Relaxed structures from a DFT study of the reaction H* + H* → H2(g) (recombinative desorption) at two neighbouring rebonded atoms at a step's foot (Si-H and Ge-H) on H-covered Si(001)-2×1 with rebonded SB steps

They can include metastable forms and reference structures, such as a clean host or a free molecule. Learned potentials proposed many of the starting structures, and made any amorphous part.

A slab (GeH90Si203), relaxed in r2SCAN+rVV10 with the first 128 atoms held:
294
Lattice="15.3748 0 0 0 30.7495 0 0 0 22.5" pbc="T T F"
H 1.922 0.789 6
H 5.766 0.789 6
H 9.609 0.789 6
H 13.453 0.789 6
H 1.922 3.055 6
H 5.766 3.055 6
H 9.609 3.055 6
H 13.453 3.055 6
H 1.922 4.633 6
H 5.766 4.633 6
H 9.609 4.633 6
H 13.453 4.633 6
H 1.922 6.899 6
H 5.766 6.899 6
H 9.609 6.899 6
H 13.453 6.899 6
H 1.922 8.476 6
H 5.766 8.476 6
H 9.609 8.476 6
H 13.453 8.476 6
H 1.922 10.742 6
H 5.766 10.742 6
H 9.609 10.742 6
H 13.453 10.742 6
H 1.922 12.32 6
H 5.766 12.32 6
H 9.609 12.32 6
H 13.453 12.32 6
H 1.922 14.586 6
H 5.766 14.586 6
H 9.609 14.586 6
H 13.453 14.586 6
H 1.922 16.164 6
H 5.766 16.164 6
H 9.609 16.164 6
H 13.453 16.164 6
H 1.922 18.43 6
H 5.766 18.43 6
H 9.609 18.43 6
H 13.453 18.43 6
H 1.922 20.007 6
H 5.766 20.007 6
H 9.609 20.007 6
H 13.453 20.007 6
H 1.922 22.273 6
H 5.766 22.273 6
H 9.609 22.273 6
H 13.453 22.273 6
H 1.922 23.851 6
H 5.766 23.851 6
H 9.609 23.851 6
H 13.453 23.851 6
H 1.922 26.117 6
H 5.766 26.117 6
H 9.609 26.117 6
H 13.453 26.117 6
H 1.922 27.695 6
H 5.766 27.695 6
H 9.609 27.695 6
H 13.453 27.695 6
H 1.922 29.961 6
H 5.766 29.961 6
H 9.609 29.961 6
H 13.453 29.961 6
Si 1.922 1.922 6.968
Si 5.766 1.922 6.968
Si 9.609 1.922 6.968
Si 13.453 1.922 6.968
Si 1.922 5.766 6.968
Si 5.766 5.766 6.968
Si 9.609 5.766 6.968
Si 13.453 5.766 6.968
Si 1.922 9.609 6.968
Si 5.766 9.609 6.968
Si 9.609 9.609 6.968
Si 13.453 9.609 6.968
Si 1.922 13.453 6.968
Si 5.766 13.453 6.968
Si 9.609 13.453 6.968
Si 13.453 13.453 6.968
Si 1.922 17.297 6.968
Si 5.766 17.297 6.968
Si 9.609 17.297 6.968
Si 13.453 17.297 6.968
Si 1.922 21.14 6.968
Si 5.766 21.14 6.968
Si 9.609 21.14 6.968
Si 13.453 21.14 6.968
Si 1.922 24.984 6.968
Si 5.766 24.984 6.968
Si 9.609 24.984 6.968
Si 13.453 24.984 6.968
Si 1.922 28.828 6.968
Si 5.766 28.828 6.968
Si 9.609 28.828 6.968
Si 13.453 28.828 6.968
Si 0 1.922 8.327
Si 3.844 1.922 8.327
Si 7.687 1.922 8.327
Si 11.531 1.922 8.327
Si 0 5.766 8.327
Si 3.844 5.766 8.327
Si 7.687 5.766 8.327
Si 11.531 5.766 8.327
Si 0 9.609 8.327
Si 3.844 9.609 8.327
Si 7.687 9.609 8.327
Si 11.531 9.609 8.327
Si 0 13.453 8.327
Si 3.844 13.453 8.327
Si 7.687 13.453 8.327
Si 11.531 13.453 8.327
Si 0 17.297 8.327
Si 3.844 17.297 8.327
Si 7.687 17.297 8.327
Si 11.531 17.297 8.327
Si 0 21.14 8.327
Si 3.844 21.14 8.327
Si 7.687 21.14 8.327
Si 11.531 21.14 8.327
Si 0 24.984 8.327
Si 3.844 24.984 8.327
Si 7.687 24.984 8.327
Si 11.531 24.984 8.327
Si 0 28.828 8.327
Si 3.844 28.828 8.327
Si 7.687 28.828 8.327
Si 11.531 28.828 8.327
Si 0 3.844 9.629
Si 3.842 3.844 9.63
Si 7.689 3.843 9.63
Si 11.533 3.843 9.628
Si 3.85 11.524 9.614
Si 7.689 11.528 9.621
Si 11.551 11.519 9.633
Si 15.339 11.528 9.617
Si 3.863 26.911 9.616
Si 7.668 26.911 9.615
Si 11.551 26.911 9.615
Si 15.355 26.911 9.615
Si 3.863 15.383 9.667
Si 7.665 15.382 9.668
Si 11.561 15.383 9.669
Si 15.345 15.381 9.668
Si 3.876 19.219 9.711
Si 7.654 19.219 9.71
Si 11.565 19.22 9.709
Si 15.341 19.219 9.71
Si 3.868 23.057 9.669
Si 7.662 23.057 9.668
Si 11.556 23.057 9.668
Si 15.35 23.057 9.668
Si 3.837 7.713 9.786
Si 7.693 7.715 9.786
Si 11.546 7.714 9.792
Si 15.369 7.716 9.793
Si 3.845 30.719 9.795
Si 7.686 30.719 9.795
Si 11.533 30.719 9.794
Si 15.373 30.719 9.794
Si 1.921 3.844 10.944
Si 5.765 3.84 10.942
Si 9.612 3.84 10.942
Si 13.454 3.846 10.945
Si 1.91 11.497 10.867
Si 9.606 11.501 10.925
Si 5.775 11.6 10.942
Si 1.922 26.94 10.869
Si 9.609 26.942 10.868
Si 13.447 11.568 10.98
Si 1.917 15.382 10.952
Si 9.613 15.391 10.95
Si 1.921 19.22 11.006
Si 9.61 19.225 11.003
Si 1.921 23.057 10.953
Si 9.609 23.06 10.951
Si 5.765 26.858 10.957
Si 13.453 26.858 10.957
Si 5.764 15.446 11.063
Si 13.453 15.419 11.08
Si 5.765 23.012 11.072
Si 13.453 23.011 11.072
Si 9.613 7.745 11.22
Si 1.921 7.757 11.232
Si 5.765 7.753 11.216
Si 5.765 19.224 11.173
Si 13.454 19.22 11.173
Si 1.921 30.68 11.234
Si 5.766 30.659 11.245
Si 9.61 30.68 11.234
Si 13.453 30.661 11.245
Si 13.462 7.797 11.252
Si 1.909 13.395 12.158
Si 9.661 13.423 12.184
Si 1.921 25.044 12.161
Si 9.609 25.046 12.161
Si 5.752 13.492 12.328
Si 1.919 17.27 12.303
Si 9.614 17.28 12.302
Si 1.921 21.169 12.303
Si 9.609 21.174 12.302
Si 5.765 24.969 12.338
Si 13.453 24.968 12.337
Si 1.921 2.01 12.428
Si 5.766 2.003 12.427
Si 9.612 2.009 12.429
Si 13.454 2.005 12.425
Si 1.92 5.678 12.427
Si 5.765 5.678 12.427
Si 9.614 5.673 12.423
Si 13.455 5.693 12.418
Si 13.431 13.466 12.352
Si 1.921 9.848 12.523
Si 5.736 9.843 12.524
Si 1.921 28.589 12.525
Si 9.609 28.59 12.524
Si 9.754 9.78 12.579
Si 13.406 9.88 12.58
Si 5.763 17.281 12.557
Si 13.452 17.274 12.553
Si 5.765 21.169 12.556
Si 13.453 21.167 12.554
Si 5.765 28.559 12.559
Si 13.453 28.559 12.558
Si 7.767 10.739 13.307
Si 7.757 13.214 13.532
Si 3.845 2.638 13.641
Si 7.687 2.64 13.639
Si 11.535 2.642 13.641
Si 15.373 2.641 13.641
Si 3.842 5.049 13.641
Si 7.69 5.052 13.637
Si 11.539 5.053 13.638
Si 15.37 5.052 13.639
Si 0.052 13.122 13.565
Si 3.775 13.147 13.561
Si 11.477 13.13 13.63
Si 0.062 25.304 13.567
Si 3.781 25.304 13.567
Si 7.749 25.307 13.566
Si 11.469 25.308 13.566
Si 0.01 10.616 13.723
Si 3.82 10.655 13.725
Si 0.023 27.803 13.736
Si 3.819 27.803 13.736
Si 7.711 27.805 13.736
Si 11.508 27.805 13.735
Si 0.113 17.179 13.803
Si 3.725 17.185 13.803
Si 7.805 17.199 13.799
Si 11.417 17.203 13.806
Si 0.115 21.257 13.803
Si 3.727 21.258 13.803
Si 7.803 21.265 13.802
Si 11.416 21.268 13.802
Ge 11.551 10.502 14.147
Si 0.705 15.06 14.895
Si 3.125 15.074 14.901
Si 8.426 15.109 14.918
Si 10.845 15.097 14.898
Si 0.711 23.37 14.9
Si 3.131 23.371 14.901
Si 8.399 23.376 14.901
Si 10.82 23.378 14.9
H 0 2.114 15.039
H 3.845 2.113 15.039
H 7.687 2.118 15.039
H 11.533 2.115 15.038
H -0.001 5.578 15.037
H 3.846 5.577 15.038
H 7.689 5.579 15.034
H 11.531 5.581 15.035
Si 0.712 19.218 14.979
Si 3.127 19.221 14.981
Si 8.405 19.233 14.982
Si 10.819 19.237 14.979
H 0.05 10.139 15.138
H 3.847 10.15 15.129
H 0.039 28.295 15.145
H 3.804 28.295 15.145
H 7.727 28.296 15.145
H 11.492 28.297 15.145
H 0.228 15.067 16.311
H 3.616 15.067 16.312
H 7.908 15.081 16.318
H 11.306 15.122 16.32
H 0.227 23.37 16.313
H 3.616 23.37 16.314
H 7.914 23.373 16.313
H 11.305 23.375 16.313
H 0.22 19.219 16.39
H 3.622 19.219 16.39
H 7.906 19.228 16.39
H 11.313 19.234 16.389
